Relaxed structures from a DFT study of the aqueous cleavage of the Ge-Ge bond of GeH(GeH3)(OH)-GeH3 (a cluster model of germanium) by F⁻; 3 further explicit waters

They can include metastable forms and fragments. Learned potentials proposed many of the starting structures.

The reactants' complex (1 F, 3 Ge, 14 H and 4 O atoms, charge -1, singlet), relaxed in B3LYP-D4 in a continuum of water:
22
pbc="F F F"
O -0.881 -0.638 1.424
Ge 0.585 -1.411 0.646
Ge -0.141 -3.01 -1.054
Ge 2.079 0.329 -0.203
F -1.991 1.109 -0.127
O -0.047 1.511 3.006
O -0.506 3.062 0.683
O -1.428 0.569 -2.599
H -1.334 0 0.798
H 1.225 -2.159 1.838
H 1.019 -3.966 -1.404
H -1.333 -3.846 -0.544
H -0.575 -2.3 -2.354
H 3.264 -0.33 -0.941
H 1.34 1.248 -1.195
H 2.639 1.193 0.945
H -0.323 0.674 2.566
H -0.133 2.164 2.277
H -1.084 2.326 0.328
H 0.295 3.029 0.139
H -1.028 -0.314 -2.584
H -1.641 0.762 -1.643

The products' complex (1 F, 3 Ge, 14 H and 4 O atoms, charge -1, singlet), relaxed in B3LYP-D4 in a continuum of water:
22
pbc="F F F"
O 0.287 -1.263 0.75
Ge 0.092 -1.21 -1.085
Ge 1.857 -0.094 -2.341
Ge 1.465 2.061 1.52
F 1.293 -2.833 -1.072
O -1.144 0.273 -0.943
O -3.49 -0.114 0.241
O -1.968 -1.223 2.338
H 0.9 -1.988 0.95
H -1.016 -2.108 -1.668
H 3.141 -0.026 -1.486
H 2.189 -0.889 -3.624
H 1.48 1.345 -2.756
H 2.531 0.988 1.797
H 1.173 2.119 0.012
H 1.989 3.433 1.987
H -0.706 1.069 -0.607
H 0.174 1.722 2.284
H -2.621 0.075 -0.223
H -3.88 0.757 0.411
H -1.136 -1.261 1.807
H -2.611 -0.833 1.707

An intermediate (1 F, 3 Ge, 14 H and 4 O atoms, charge -1, singlet), relaxed in B3LYP-D4 in a continuum of water:
22
pbc="F F F"
O 1.194 1.24 -0.259
Ge 1.871 0.199 1.043
Ge 2.32 -2.097 0.354
Ge -0.425 -0.817 -2.307
F 0.473 0.09 2.217
O -1.901 -0.892 1.121
O -0.599 3.186 0.46
O -2.971 1.696 0.728
H 0.713 0.68 -0.945
H 2.861 1.087 1.807
H 0.972 -2.81 0.179
H 3.152 -2.768 1.459
H 3.103 -2.057 -0.965
H -1.451 -0.493 -3.49
H 0.245 -2.071 -3.04
H -1.473 -1.72 -1.486
H -1.053 -0.621 1.525
H -1.664 -1.17 0.216
H 0.072 2.512 0.185
H -0.643 3.809 -0.281
H -2.639 0.781 0.86
H -2.156 2.235 0.619

An intermediate (1 F, 3 Ge, 14 H and 4 O atoms, charge -1, singlet), relaxed in B3LYP-D4 in a continuum of water:
22
pbc="F F F"
O 1.975 1.231 -0.53
Ge 0.948 -0.282 0.074
Ge 2.643 -2.006 0.33
Ge -0.607 -0.556 -1.778
F -0.405 -1.953 0.958
O -2.371 -0.545 1.755
O 0.054 3.21 -0.375
O -2.288 1.948 0.6
H 2.312 1.086 -1.427
H 0.488 0.435 1.353
H 4.028 -1.532 -0.172
H 2.258 -3.265 -0.477
H 2.8 -2.426 1.809
H -0.364 0.503 -2.881
H -0.402 -1.947 -2.421
H -2.083 -0.458 -1.346
H -1.594 -1.121 1.465
H -2.292 -0.475 2.718
H 0.769 2.535 -0.471
H -0.717 2.712 -0.027
H -2.87 1.859 -0.169
H -2.282 1.046 1.012
